Relaxed structures from a DFT study of interstitial H in amorphous In-Ga-Zn oxide (In:Ga:Zn = 3:1:2)

They can include metastable forms and reference structures, such as a clean host or a free molecule. Learned potentials proposed many of the starting structures, and made any amorphous part.

A periodic cell (Ga12HIn36O96Zn24, charge +1), relaxed in r2SCAN:
169
Lattice="13.0442 0 0 0 13.0442 0 0 0 13.0442" pbc="T T T"
O 11.8 9.979 0.078
O 3.373 0.083 0.194
O 8.956 9.617 0.207
O 5.951 1.477 0.275
In 2.256 11.344 0.538
O 8.91 1.719 0.571
O 1.279 8.002 0.737
Ga 12.203 1.396 0.787
In 7.578 0.155 0.885
O 0.929 1.73 0.9
O 9.72 4.237 0.941
In 10.296 11.198 1.043
O 8.316 6.853 1.054
O 11.767 12.725 1.204
O 6.378 4.439 1.299
O 3.733 5.664 1.3
Ga 8.003 8.605 1.412
O 6.147 8.949 1.461
O 3.502 2.455 1.56
In 10.259 6.142 1.563
O 4.222 11.243 1.584
Zn 5.372 6.99 1.695
In 12.839 9.097 1.801
In 4.554 0.552 1.916
Ga 9.529 2.725 1.995
Zn 4.487 4.031 2.134
O 8.729 11.981 2.109
In 2.279 6.941 2.226
O 11.363 2.32 2.258
O 1.172 11.007 2.312
O 11.292 7.722 2.429
O 6.405 0.232 2.776
In 1.898 1.881 2.795
O 11.364 10.383 2.787
O 3.932 8.019 2.955
In 4.686 9.933 3.026
O 8.511 9.045 3.111
In 12.431 12.13 3.102
O 11.485 5.161 3.247
O 8.342 2.823 3.344
O 0.934 3.615 3.371
In 7.232 4.684 3.351
Ga 12.138 3.488 3.48
O 6.104 6.529 3.506
O 0.859 8.06 3.47
O 5.505 3.44 3.692
O 0.755 0.456 3.828
O 3.421 0.615 3.803
H 9.796 5.268 3.845
O 8.999 5.832 3.774
O 2.798 5.664 3.882
In 7.868 11.519 3.884
Zn 2.251 12.029 3.9
Zn 10.268 9.27 3.992
In 12.283 6.871 4.164
In 6.803 1.68 4.28
In 7.019 8.228 4.33
O 6.252 10.278 4.318
O 3.341 10.505 4.521
Zn 1.813 9.235 4.738
Ga 1.742 4.491 4.803
O 11.35 12.752 4.757
In 4.077 6.96 4.934
O 7.918 0.103 5.188
O 11.97 2.981 5.24
O 11.468 8.424 5.319
O 9.208 10.534 5.277
Zn 4.84 3.923 5.445
O 2.901 3.317 5.588
In 12.583 1.079 5.716
O 7.444 4.351 5.659
O 0.398 5.533 5.662
O 0.923 10.784 5.671
Zn 8.674 5.831 5.893
O 5.396 8.315 5.887
O 5.563 2.055 6.029
O 8.012 7.702 6.027
O 2.57 7.995 5.984
In 3.462 1.321 6.079
In 4.576 10.26 6.289
O 4.844 5.607 6.442
In 10.263 12.134 6.365
O 1.381 0.655 6.546
Zn 12.597 9.689 6.543
Zn 12.017 4.383 6.564
O 10.492 5.706 6.685
O 3.61 12.187 6.724
Zn 1.239 6.941 6.887
Ga 1.725 11.896 6.906
In 8.225 9.678 7
Zn 7.332 12.633 6.95
Zn 11.009 7.552 7.091
O 6.364 11.006 7.186
O 11.118 0.813 7.341
In 7.079 3.14 7.298
In 6.305 7.059 7.441
O 12.852 8.061 7.632
O 11.82 11.127 7.614
O 7.863 1.231 7.793
O 9.029 11.497 7.92
Zn 10.024 2.12 8.14
O 9.799 8.671 8.053
Zn 4.011 5.318 8.19
O 8.09 6.126 8.215
O 3.638 1.517 8.264
O 4.019 9.758 8.35
O 11.486 3.809 8.364
Ga 9.955 5.063 8.412
O 2.265 6.394 8.42
O 8.822 3.6 8.552
O 7.139 8.713 8.612
Zn 3.772 12.719 8.633
O 1.554 11.818 8.738
O 5.967 4.075 8.807
Zn 3.285 8.021 8.841
Zn 12.577 12.632 8.75
O 4.967 6.924 9.132
In 10.497 10.381 9.148
O 3.099 3.987 9.245
O 0.097 1.305 9.32
In 5.848 10.354 9.259
Ga 8.679 7.657 9.395
In 1.976 2.092 9.455
Zn 0.112 8.129 9.547
O 10.283 6.473 9.602
In 7.758 0.637 9.748
Zn 7.409 4.934 9.817
In 4.731 2.942 10.043
O 7.267 11.737 9.994
In 12.143 2.839 10.248
In 1.702 5.327 10.192
O 1.897 8.725 10.172
O 4.313 11.813 10.214
In 2.476 10.706 10.33
O 9.527 1.491 10.416
O 11.904 9.339 10.426
O 11.386 12.053 10.355
O 6.082 1.448 10.539
O 13.012 6.421 10.497
O 9.164 9.277 10.542
O 0.963 3.478 10.799
O 7.699 6.668 10.78
Zn 5.903 7.499 10.778
Ga 11.355 5.931 11.029
O 3.297 1.627 11.071
O 10.867 4.181 11.114
O 6.122 9.423 11.221
Ga 10.486 0.218 11.411
Zn 12.583 10.858 11.504
O 2.851 6.341 11.591
In 7.934 10.662 11.629
In 4.907 0.198 11.733
O 7.592 4.015 11.767
O 1.224 11.592 11.784
O 4.786 3.933 11.973
In 10.556 8.684 12.012
O 11.464 1.642 12.143
In 9.457 3.11 12.124
Zn 2.15 8.104 12.058
O 3.236 9.821 12.36
O 9.307 12.211 12.361
Ga 4.183 5.577 12.53
O 10.873 6.765 12.589
Zn 7.463 5.911 12.662
O 5.595 6.773 12.655
O 6.387 11.836 12.736
Zn 2.485 1.872 12.807
Ga 6.267 3.264 12.918
In 5.18 10.077 12.988

A periodic cell (Ga12HIn36O96Zn24, charge +1), relaxed in HSE06:
169
Lattice="13.0442 0 0 0 13.0442 0 0 0 13.0442" pbc="T T T"
O 11.781 9.975 0.087
O 3.381 0.072 0.201
O 8.949 9.618 0.202
O 5.947 1.485 0.254
In 2.284 11.325 0.544
O 8.891 1.724 0.577
Ga 12.181 1.393 0.794
O 1.302 8.019 0.751
In 7.559 0.163 0.893
O 0.907 1.726 0.902
O 9.737 4.233 0.936
O 8.347 6.855 1.031
In 10.28 11.195 1.051
O 11.738 12.728 1.223
O 6.375 4.434 1.316
O 3.742 5.687 1.307
Ga 8.013 8.598 1.413
O 6.158 8.941 1.45
In 10.278 6.135 1.53
O 3.484 2.459 1.566
O 4.235 11.226 1.585
Zn 5.382 6.988 1.702
In 12.839 9.087 1.789
In 4.541 0.572 1.91
Ga 9.513 2.733 1.996
Zn 4.487 4.032 2.132
O 8.69 11.957 2.1
In 2.295 6.963 2.237
O 11.346 2.329 2.258
O 1.181 11.013 2.3
O 11.329 7.689 2.388
O 6.384 0.276 2.754
In 1.876 1.877 2.787
O 11.369 10.371 2.774
O 3.94 8.026 2.976
In 4.695 9.93 3.03
O 8.527 9.006 3.112
In 12.437 12.114 3.088
O 8.32 2.825 3.337
O 11.468 5.163 3.261
O 0.924 3.607 3.372
In 7.225 4.686 3.37
Ga 12.127 3.492 3.476
O 6.122 6.536 3.506
O 0.858 8.062 3.464
O 5.5 3.454 3.701
O 0.737 0.452 3.806
O 3.4 0.622 3.771
H 9.792 5.287 3.847
O 8.978 5.823 3.808
O 2.789 5.68 3.887
In 7.874 11.533 3.896
Zn 2.265 12.03 3.88
Zn 10.269 9.285 4.005
In 12.285 6.874 4.141
In 6.774 1.697 4.273
In 7.025 8.227 4.328
O 6.276 10.272 4.286
O 3.362 10.508 4.525
Zn 1.834 9.228 4.741
Ga 1.739 4.492 4.791
O 11.38 12.696 4.769
In 4.07 6.967 4.948
O 7.863 0.119 5.164
O 11.966 2.958 5.226
O 11.47 8.404 5.31
O 9.206 10.55 5.279
Zn 4.832 3.929 5.456
O 2.89 3.318 5.585
In 12.579 1.063 5.69
O 7.429 4.327 5.673
O 0.392 5.52 5.653
O 0.942 10.753 5.699
Zn 8.651 5.825 5.91
O 5.389 8.331 5.875
O 5.54 2.057 6.031
O 7.997 7.72 6.03
O 2.558 7.972 5.985
In 3.442 1.335 6.1
In 4.599 10.281 6.29
O 4.842 5.625 6.446
In 10.321 12.091 6.389
O 1.369 0.633 6.514
Zn 11.998 4.368 6.543
Zn 12.62 9.667 6.566
O 10.482 5.691 6.691
O 3.614 12.199 6.715
Zn 1.232 6.918 6.894
Ga 1.737 11.891 6.901
Zn 7.368 12.632 6.942
In 8.236 9.678 7.005
Zn 11.006 7.539 7.084
O 6.387 11.005 7.176
O 11.125 0.802 7.319
In 7.063 3.129 7.304
In 6.298 7.092 7.437
O 12.847 8.041 7.641
O 11.842 11.108 7.643
O 7.864 1.233 7.806
O 9.058 11.476 7.91
Zn 10.012 2.11 8.114
O 9.804 8.668 8.055
Zn 4.021 5.335 8.207
O 8.072 6.137 8.194
O 3.583 1.521 8.265
O 4.056 9.771 8.333
O 11.471 3.78 8.354
Ga 9.961 5.043 8.406
O 2.267 6.4 8.433
O 8.812 3.602 8.543
O 7.147 8.727 8.611
Zn 3.719 12.722 8.642
O 1.59 11.824 8.74
O 5.966 4.051 8.818
Zn 3.291 8.041 8.826
Zn 12.591 12.639 8.773
O 4.975 6.947 9.123
In 10.506 10.367 9.157
O 0.107 1.318 9.337
O 3.113 4.003 9.274
In 5.864 10.371 9.253
Ga 8.678 7.652 9.377
In 1.975 2.122 9.479
O 10.269 6.447 9.594
Zn 0.12 8.133 9.559
In 7.737 0.652 9.758
Zn 7.415 4.937 9.792
O 7.284 11.745 9.986
In 4.727 2.958 10.074
In 12.142 2.846 10.242
In 1.71 5.345 10.199
O 1.914 8.742 10.174
O 4.304 11.819 10.219
O 9.501 1.479 10.436
O 11.902 9.338 10.437
In 2.483 10.713 10.352
O 11.386 12.054 10.361
O 6.043 1.429 10.509
O 13.007 6.411 10.483
O 9.172 9.281 10.543
O 0.948 3.507 10.774
O 7.7 6.667 10.758
Zn 5.92 7.52 10.774
Ga 11.353 5.925 11.015
O 3.286 1.641 11.085
O 10.869 4.172 11.117
O 6.13 9.448 11.217
Ga 10.475 0.215 11.412
Zn 12.569 10.862 11.524
O 2.847 6.335 11.612
In 7.942 10.672 11.622
In 4.896 0.203 11.733
O 7.604 4.009 11.779
O 1.231 11.552 11.808
O 4.797 3.944 11.987
In 10.549 8.691 12.014
O 11.452 1.635 12.148
In 9.461 3.104 12.128
Zn 2.178 8.112 12.066
O 3.269 9.824 12.367
O 9.317 12.197 12.365
Ga 4.192 5.585 12.54
Zn 7.474 5.92 12.641
O 5.605 6.77 12.643
O 10.876 6.774 12.564
O 6.39 11.849 12.724
Zn 2.479 1.864 12.826
Ga 6.278 3.275 12.93
In 5.207 10.089 12.992

A periodic cell (Ga12In36O96Zn24), relaxed in r2SCAN:
168
Lattice="13.0442 0 0 0 13.0442 0 0 0 13.0442" pbc="T T T"
O 11.775 9.982 0.088
O 3.363 0.075 0.172
O 8.935 9.669 0.201
O 5.942 1.488 0.254
In 2.243 11.34 0.546
O 8.918 1.722 0.593
O 1.224 7.992 0.726
Ga 12.192 1.417 0.805
In 7.569 0.171 0.894
O 0.923 1.737 0.905
O 9.647 4.264 1
O 8.26 6.924 1.024
In 10.288 11.227 1.046
O 11.771 12.741 1.211
O 6.352 4.453 1.265
O 3.671 5.64 1.279
Ga 7.97 8.664 1.388
O 6.118 8.979 1.439
O 3.493 2.453 1.547
O 4.208 11.246 1.598
Zn 5.299 7.025 1.671
In 10.072 6.138 1.841
In 12.784 9.068 1.802
In 4.535 0.547 1.895
Ga 9.51 2.736 2.028
Zn 4.477 4.039 2.123
O 8.727 12.007 2.123
In 2.235 6.932 2.216
O 11.351 2.341 2.278
O 1.184 11.026 2.332
O 11.209 7.772 2.53
O 6.376 0.231 2.747
In 1.897 1.891 2.799
O 11.366 10.408 2.782
O 3.864 8.056 2.891
In 4.733 9.921 3.027
O 8.498 9.127 3.081
In 12.446 12.135 3.101
O 11.54 5.199 3.243
In 7.213 4.7 3.342
O 8.314 2.812 3.367
O 0.92 3.604 3.397
Ga 12.117 3.515 3.506
O 5.932 6.512 3.501
O 0.833 8.066 3.464
O 5.498 3.438 3.671
O 8.756 6.086 3.659
O 0.756 0.468 3.834
O 3.42 0.615 3.796
O 2.774 5.673 3.877
In 7.897 11.409 3.881
Zn 2.28 12.017 3.876
Zn 10.3 9.228 3.958
In 12.284 6.869 4.207
In 6.794 1.64 4.265
In 7.155 8.033 4.28
O 6.288 10.171 4.337
O 3.371 10.498 4.516
Zn 1.836 9.232 4.707
Ga 1.743 4.492 4.809
O 11.364 12.742 4.763
In 4.117 6.95 4.889
O 7.893 0.034 5.151
O 11.961 2.987 5.268
O 9.26 10.486 5.285
Zn 4.834 3.908 5.426
O 11.485 8.431 5.354
O 2.897 3.298 5.575
O 7.476 4.403 5.647
Zn 8.877 5.78 5.599
In 12.604 1.078 5.699
O 0.417 5.532 5.694
O 0.944 10.766 5.679
O 5.446 8.254 5.891
O 5.561 2.055 6.003
O 2.602 7.991 5.95
In 3.473 1.305 6.073
O 8.066 7.64 6.06
In 4.609 10.195 6.272
O 4.836 5.574 6.433
In 10.28 12.103 6.364
O 1.396 0.644 6.549
Zn 12.041 4.397 6.599
Zn 12.614 9.684 6.557
O 10.51 5.713 6.69
O 3.634 12.168 6.72
Zn 1.268 6.969 6.882
Ga 1.75 11.883 6.902
Zn 7.328 12.603 6.931
In 8.231 9.634 6.984
Zn 11.015 7.559 7.118
O 6.377 10.967 7.175
O 11.147 0.795 7.33
In 7.114 3.163 7.261
In 6.364 6.989 7.411
O 11.831 11.118 7.633
O 12.869 8.056 7.653
O 7.791 1.213 7.754
O 9.031 11.476 7.907
Zn 10.137 2.179 8.064
O 9.803 8.663 8.082
Zn 3.998 5.326 8.173
O 3.64 1.509 8.264
O 8.099 6.093 8.321
O 4.029 9.749 8.344
O 11.505 3.84 8.395
Ga 9.898 5.102 8.407
O 2.265 6.405 8.427
O 8.877 3.552 8.453
O 7.144 8.688 8.613
Zn 3.782 12.704 8.624
O 1.565 11.829 8.739
O 5.99 4.061 8.797
Zn 12.576 12.635 8.754
Zn 3.308 8.017 8.855
O 4.987 6.903 9.118
O 3.081 3.985 9.219
In 5.865 10.348 9.241
In 10.488 10.381 9.159
O 0.078 1.317 9.328
In 1.965 2.086 9.447
Ga 8.671 7.661 9.437
O 10.279 6.473 9.646
Zn 0.094 8.118 9.573
In 7.769 0.677 9.716
Zn 7.34 4.975 9.872
In 4.72 2.931 9.997
O 7.258 11.77 9.983
In 1.68 5.324 10.181
O 1.892 8.729 10.169
O 4.307 11.806 10.216
In 12.136 2.857 10.28
In 2.465 10.71 10.338
O 11.885 9.333 10.446
O 11.373 12.065 10.361
O 6.08 1.459 10.526
O 9.513 1.52 10.451
O 12.995 6.417 10.537
O 9.151 9.293 10.558
O 0.972 3.471 10.812
O 7.672 6.707 10.837
Zn 5.88 7.52 10.778
O 3.289 1.629 11.061
Ga 11.33 5.952 11.106
O 10.872 4.19 11.171
O 6.105 9.446 11.214
Ga 10.476 0.24 11.416
Zn 12.559 10.853 11.513
O 2.828 6.348 11.573
In 7.924 10.698 11.619
In 4.909 0.208 11.716
O 7.579 4.028 11.756
O 1.203 11.587 11.791
O 4.772 3.947 11.928
In 10.52 8.665 12.045
Zn 2.114 8.101 12.057
O 11.473 1.649 12.154
In 9.444 3.142 12.167
O 3.211 9.818 12.365
O 9.299 12.235 12.367
Ga 4.149 5.573 12.517
Zn 7.418 5.92 12.693
O 5.536 6.794 12.659
O 10.835 6.769 12.669
O 6.376 11.852 12.735
Zn 2.471 1.868 12.797
Ga 6.24 3.273 12.89
In 5.154 10.105 12.974

A periodic cell (Ga12In36O96Zn24), relaxed in HSE06:
168
Lattice="13.0442 0 0 0 13.0442 0 0 0 13.0442" pbc="T T T"
O 11.753 9.974 0.096
O 3.369 0.071 0.175
O 5.94 1.5 0.228
O 8.924 9.664 0.198
O 8.907 1.719 0.601
In 2.265 11.333 0.552
O 1.232 8.001 0.738
Ga 12.171 1.411 0.813
In 7.551 0.179 0.9
O 0.902 1.73 0.905
O 9.656 4.255 1.001
O 8.277 6.923 1.023
In 10.271 11.221 1.054
O 11.74 12.741 1.232
O 6.338 4.451 1.278
O 3.677 5.667 1.282
Ga 7.973 8.658 1.395
O 6.121 8.979 1.431
O 3.473 2.459 1.547
O 4.222 11.241 1.597
Zn 5.31 7.025 1.678
In 12.758 9.032 1.784
In 4.523 0.572 1.885
In 10.062 6.116 1.865
Ga 9.497 2.735 2.033
Zn 4.464 4.044 2.125
O 8.683 11.973 2.11
In 2.247 6.952 2.224
O 11.34 2.347 2.28
O 1.207 11.052 2.329
O 11.21 7.748 2.524
O 6.354 0.282 2.72
In 1.877 1.879 2.784
O 11.374 10.391 2.767
O 3.869 8.064 2.908
In 4.73 9.924 3.024
O 8.497 9.091 3.093
In 12.455 12.113 3.087
O 11.576 5.202 3.237
In 7.201 4.696 3.347
O 8.293 2.806 3.361
O 0.925 3.583 3.412
Ga 12.121 3.512 3.504
O 5.949 6.533 3.512
O 0.829 8.068 3.452
O 5.489 3.456 3.677
O 8.775 6.015 3.653
O 0.731 0.471 3.812
O 3.398 0.622 3.762
O 2.775 5.681 3.873
In 7.911 11.412 3.894
Zn 2.298 12.019 3.854
Zn 10.306 9.217 3.957
In 12.298 6.87 4.196
In 6.768 1.654 4.258
In 7.121 8.072 4.298
O 6.295 10.181 4.308
O 3.392 10.501 4.525
Zn 1.855 9.226 4.708
Ga 1.752 4.492 4.803
O 11.391 12.687 4.769
In 4.117 6.951 4.896
O 7.843 0.04 5.122
O 11.956 2.967 5.259
O 9.258 10.489 5.287
Zn 4.839 3.916 5.441
O 11.497 8.412 5.351
O 2.897 3.311 5.593
Zn 8.85 5.764 5.599
In 12.607 1.061 5.663
O 7.455 4.375 5.654
O 0.421 5.521 5.688
O 0.966 10.737 5.708
O 2.589 7.959 5.936
O 5.436 8.271 5.885
O 5.542 2.054 5.997
In 3.458 1.326 6.095
O 8.05 7.646 6.051
In 4.63 10.22 6.273
O 4.842 5.595 6.441
In 10.337 12.057 6.381
O 1.391 0.626 6.513
Zn 12.034 4.391 6.58
Zn 12.639 9.663 6.58
O 10.499 5.703 6.684
O 3.642 12.185 6.716
Zn 1.266 6.949 6.893
Ga 1.765 11.881 6.898
Zn 7.352 12.6 6.912
In 8.249 9.63 6.991
Zn 11.017 7.547 7.112
O 6.404 10.959 7.166
O 11.171 0.776 7.304
In 7.109 3.148 7.268
In 6.36 7.014 7.411
O 12.868 8.038 7.665
O 11.851 11.099 7.658
O 7.759 1.203 7.766
O 9.063 11.456 7.895
Zn 10.181 2.195 7.997
O 9.81 8.656 8.086
Zn 4.003 5.346 8.187
O 3.591 1.519 8.27
O 8.086 6.091 8.311
O 4.067 9.76 8.326
O 8.893 3.534 8.4
O 11.507 3.826 8.387
Ga 9.891 5.09 8.391
O 2.272 6.419 8.445
O 7.156 8.695 8.608
Zn 3.744 12.713 8.634
O 1.592 11.835 8.738
O 5.999 4.034 8.81
Zn 12.585 12.648 8.772
Zn 3.319 8.039 8.854
O 5 6.922 9.115
O 3.092 4.004 9.243
In 5.883 10.361 9.234
In 10.497 10.37 9.168
O 0.084 1.337 9.344
Ga 8.675 7.654 9.425
In 1.961 2.118 9.468
O 10.265 6.446 9.636
Zn 0.101 8.125 9.588
In 7.747 0.69 9.721
Zn 7.326 4.989 9.867
In 4.713 2.942 10.017
O 7.277 11.772 9.973
In 1.687 5.346 10.192
O 1.907 8.754 10.174
O 4.295 11.812 10.222
In 12.138 2.869 10.285
In 2.464 10.726 10.358
O 11.367 12.071 10.366
O 6.038 1.437 10.493
O 9.464 1.512 10.499
O 12.989 6.408 10.523
O 11.881 9.336 10.456
O 9.156 9.298 10.557
O 0.96 3.503 10.793
O 7.675 6.712 10.824
Zn 5.896 7.543 10.781
O 3.275 1.644 11.07
Ga 11.325 5.945 11.096
O 10.868 4.18 11.176
O 6.111 9.471 11.21
Ga 10.46 0.24 11.422
Zn 12.54 10.861 11.532
O 2.825 6.351 11.59
In 7.931 10.707 11.614
In 4.897 0.215 11.714
O 7.586 4.031 11.77
O 1.204 11.553 11.816
O 4.78 3.963 11.932
In 10.508 8.669 12.043
Zn 2.136 8.116 12.067
O 11.466 1.64 12.158
In 9.441 3.136 12.176
O 3.237 9.826 12.379
O 9.311 12.215 12.375
Ga 4.156 5.585 12.524
O 10.835 6.78 12.643
Zn 7.433 5.936 12.682
O 5.547 6.794 12.651
O 6.379 11.867 12.722
Zn 2.463 1.866 12.81
Ga 6.241 3.287 12.897
In 5.176 10.122 12.977

A periodic cell (Ga12HIn36O96Zn24, charge +1), relaxed in r2SCAN:
169
Lattice="13.0442 0 0 0 13.0442 0 0 0 13.0442" pbc="T T T"
O 11.766 9.987 0.103
O 3.335 0.085 0.159
O 5.93 1.472 0.212
O 8.929 9.638 0.216
In 2.221 11.347 0.548
O 8.893 1.732 0.639
O 1.217 7.994 0.731
Ga 12.182 1.411 0.818
In 7.561 0.153 0.863
O 0.913 1.738 0.91
O 9.579 4.266 1.04
O 8.218 6.872 1.065
In 10.274 11.217 1.065
O 6.298 4.436 1.181
O 11.75 12.742 1.232
O 3.67 5.651 1.276
Ga 7.957 8.633 1.405
O 6.106 8.994 1.438
O 3.495 2.453 1.561
Zn 5.262 7.073 1.646
O 4.195 11.271 1.587
In 10.127 6.145 1.797
In 12.793 9.091 1.819
In 4.516 0.535 1.873
Ga 9.51 2.73 2.07
Zn 4.449 4.043 2.132
O 8.704 12.003 2.121
In 2.222 6.928 2.218
O 11.347 2.349 2.288
O 1.164 11.017 2.331
O 11.204 7.792 2.53
O 6.368 0.27 2.714
In 1.894 1.877 2.801
O 11.352 10.414 2.803
O 3.855 8.061 2.898
In 7.243 4.811 3.04
In 4.694 9.943 3.012
O 8.477 9.115 3.096
In 12.432 12.14 3.121
O 11.607 5.22 3.188
O 8.335 2.885 3.447
O 0.93 3.585 3.413
Ga 12.128 3.528 3.503
O 5.968 6.554 3.461
O 0.836 8.066 3.473
O 8.826 5.992 3.632
O 5.59 3.548 3.67
O 3.433 0.629 3.814
O 0.765 0.454 3.851
O 2.796 5.652 3.872
In 7.884 11.453 3.89
Zn 2.263 12.03 3.901
Zn 10.281 9.23 3.965
In 6.743 1.669 4.224
In 12.283 6.882 4.209
In 7.065 8.14 4.301
O 6.248 10.234 4.326
O 3.351 10.508 4.516
Zn 1.833 9.231 4.721
Ga 1.736 4.496 4.813
O 11.347 12.769 4.776
In 4.118 6.948 4.883
O 7.829 0.083 5.143
H 8.388 3.612 5.122
O 11.93 3.001 5.26
O 9.236 10.516 5.288
Zn 4.796 3.922 5.39
O 11.466 8.427 5.367
Zn 8.98 5.934 5.544
O 2.905 3.306 5.575
In 12.575 1.102 5.729
O 0.411 5.521 5.702
O 0.934 10.774 5.681
O 7.92 4.176 5.773
O 2.601 7.97 5.941
O 5.434 8.279 5.878
O 5.586 2.125 6.008
O 8.053 7.649 6.021
In 3.456 1.312 6.08
In 4.608 10.237 6.26
O 4.933 5.571 6.406
In 10.304 12.099 6.391
O 1.371 0.666 6.57
Zn 12.029 4.379 6.618
Zn 12.614 9.683 6.559
O 10.531 5.723 6.709
O 3.614 12.189 6.707
Zn 1.268 6.955 6.881
Ga 1.727 11.898 6.905
Zn 7.359 12.592 6.93
In 8.249 9.642 6.995
Zn 11.051 7.555 7.159
O 6.384 10.974 7.175
O 11.122 0.804 7.363
In 7.073 3.062 7.371
In 6.358 7.036 7.427
O 12.892 8.065 7.659
O 11.839 11.112 7.65
O 7.867 1.175 7.799
O 9.041 11.468 7.921
O 9.808 8.655 8.086
Zn 10.062 2.134 8.192
Zn 4.028 5.326 8.156
O 3.643 1.505 8.258
O 8.093 6.102 8.274
O 4.029 9.756 8.315
O 11.438 3.803 8.397
Ga 9.866 5.083 8.398
O 2.287 6.402 8.411
O 8.795 3.569 8.619
O 7.155 8.698 8.609
Zn 3.753 12.694 8.626
O 1.574 11.844 8.744
O 5.943 4.083 8.779
Zn 3.297 8.031 8.835
Zn 12.557 12.64 8.767
O 4.977 6.92 9.1
O 3.058 3.979 9.17
In 5.851 10.341 9.238
In 10.491 10.367 9.177
O 0.06 1.311 9.352
In 1.945 2.083 9.422
Ga 8.674 7.646 9.434
O 10.262 6.448 9.646
Zn 0.102 8.12 9.583
In 7.764 0.628 9.768
Zn 7.393 4.917 9.842
In 4.682 2.926 9.977
O 7.263 11.729 9.987
In 1.685 5.326 10.164
O 1.898 8.729 10.169
O 4.298 11.796 10.212
In 12.13 2.859 10.295
In 2.448 10.713 10.349
O 9.518 1.495 10.445
O 11.365 12.049 10.377
O 6.058 1.456 10.489
O 12.988 6.408 10.521
O 11.889 9.322 10.461
O 9.154 9.268 10.568
O 0.972 3.474 10.797
O 7.658 6.677 10.805
Zn 5.868 7.503 10.765
O 3.266 1.624 11.044
Ga 11.326 5.943 11.1
O 10.885 4.182 11.222
O 6.094 9.426 11.207
Ga 10.474 0.224 11.432
Zn 12.554 10.848 11.528
O 2.822 6.345 11.567
In 7.915 10.659 11.63
In 4.883 0.207 11.699
O 7.584 4.007 11.74
O 1.189 11.599 11.793
O 4.752 3.949 11.891
Zn 2.111 8.096 12.062
In 10.529 8.661 12.058
O 11.446 1.645 12.176
In 9.444 3.134 12.199
O 3.192 9.821 12.375
O 9.273 12.232 12.377
Ga 4.144 5.572 12.511
O 5.53 6.797 12.647
Zn 7.418 5.931 12.651
O 10.817 6.754 12.672
O 6.361 11.843 12.716
Zn 2.438 1.865 12.777
Ga 6.22 3.242 12.814
In 5.14 10.105 12.96
